Relaxed structures: Ti3Ta3Si4

In Ti3Ta3Si4, every Ta atom was replaced by Nb, Mo or W. Each began in the structure of Ti3Ta3Si4, and the atoms and the lattice relaxed within its symmetry.

Ti3Nb3Si4 (Amm2), relaxed in PBEsol:
{"group": "Amm2", "cell": {"a": 3.409, "b": 9.423, "c": 9.458}, "sites": [["Nb", "2a", 0, 0, 0.3457], ["Nb", "4e", 0.5, 0.2497, 0.9229], ["Si", "2b", 0.5, 0, 0.5503], ["Si", "2b", 0.5, 0, 0.8004], ["Si", "4e", 0.5, 0.1278, 0.1708], ["Ti", "2a", 0, 0, 0.0011], ["Ti", "4d", 0, 0.1723, 0.6731]]}

Ti3Mo3Si4 (Amm2), relaxed in r2SCAN:
{"group": "Amm2", "cell": {"a": 3.429, "b": 9.287, "c": 9.165}, "sites": [["Mo", "2a", 0, 0, 0.3405], ["Mo", "4e", 0.5, 0.2483, 0.9236], ["Si", "2b", 0.5, 0, 0.543], ["Si", "2b", 0.5, 0, 0.8024], ["Si", "4e", 0.5, 0.1292, 0.1734], ["Ti", "2a", 0, 0, 0.0048], ["Ti", "4d", 0, 0.1725, 0.6732]]}

Ti3Mo3Si4 (Amm2), relaxed in PBEsol:
{"group": "Amm2", "cell": {"a": 3.392, "b": 9.253, "c": 9.145}, "sites": [["Mo", "2a", 0, 0, 0.3402], ["Mo", "4e", 0.5, 0.2486, 0.9235], ["Si", "2b", 0.5, 0, 0.5429], ["Si", "2b", 0.5, 0, 0.8031], ["Si", "4e", 0.5, 0.1298, 0.1731], ["Ti", "2a", 0, 0, 0.0049], ["Ti", "4d", 0, 0.1721, 0.6734]]}

Ti3W3Si4 (Amm2), relaxed in PBEsol:
{"group": "Amm2", "cell": {"a": 3.395, "b": 9.207, "c": 9.167}, "sites": [["Si", "2b", 0.5, 0, 0.5453], ["Si", "2b", 0.5, 0, 0.8042], ["Si", "4e", 0.5, 0.1302, 0.1709], ["Ti", "2a", 0, 0, 0.0053], ["Ti", "4d", 0, 0.1719, 0.6744], ["W", "2a", 0, 0, 0.341], ["W", "4e", 0.5, 0.2491, 0.4223]]}
